Crystal record: WGaCl6 (F-43m)

WGaCl6 was built from WTlCl6 (R3m; itself a constructed crystal) by replacing Tl by Ga.

How was it computed?
The geometry is from r2SCAN (our DFT code, 500 eV cutoff) under symmetry constraints. Single-point runs followed with the hybrid HSE06 (our DFT code). Values from PBEsol (our DFT code) and the machine-learned potential PET-MAD-S 1.6 follow a separate relaxation.

Computing times, on virtual CPUs of a shared AMD EPYC server
Method | k-points | One run
r2SCAN (our DFT code) | 7×7×7 | 42 s on 1 CPU
r2SCAN (VASP) | 7×7×7 | not given
PBEsol (our DFT code) | 7×7×7 | 22 s on 1 CPU
revTPSS (VASP) | 7×7×7 | not given
HSE06 (our DFT code) | 6×6×6 | 51 s on 6 CPUs
PET-MAD-S 1.6 | n/a | under 1 s on 1 CPU
One run is the wall time to compute the 8-atom cell from scratch, at fixed geometry with those k-points, plus any analysis of its bands, orbitals and charges, which differs between methods.

A machine-learned potential finds that this structure, once disturbed, distorts and gains at least 37 meV per atom. HSE06 tends to make a metal's bands too wide and its moments too large, so a GGA is often nearer to measurement. The density of states is a broadened average over interpolated bands, and can be 20% or more from the value at the Fermi level itself.

Where are the atoms?
The crystal is cubic (F-43m). Its primitive cell in fractional coordinates:
a, b, c = 6.824, 6.824, 6.824 Å; α, β, γ = 60°, 60°, 60°
Cl 0.4768 0.9951 0.4768
Cl 0.4768 0.4768 0.9951
Cl 0.9951 0.4768 0.4768
Cl 0.9951 0.4768 0.9951
Cl 0.9951 0.9951 0.4768
Cl 0.4768 0.9951 0.9951
W 0.236 0.236 0.236
Ga 0.986 0.986 0.986

What is known of its stability?
At 0 K, PBEsol finds it unstable, with imaginary vibration at the zone centre (down to 57i cm⁻¹).

What does the calculation predict?
Property | r2SCAN | HSE06 | PBEsol | PET-MAD-S 1.6
Formation energy (eV/atom) | −0.933 | n/a | −0.834 | −0.935
Volume per atom (Å³) | 28.08 | n/a | 26.56 | 27.81
Density of states at E_F (states/eV per atom) | 1.00 | 0.90 | 0.87 | n/a
Highest phonon at Γ (cm⁻¹) | n/a | n/a | 389 | 385

It has no band gap in r2SCAN, and the states at the Fermi level are mainly W d and Cl p. It has none in HSE06 either. LDA in the program GPAW disagrees on the volume per atom, giving 24.34 Å³.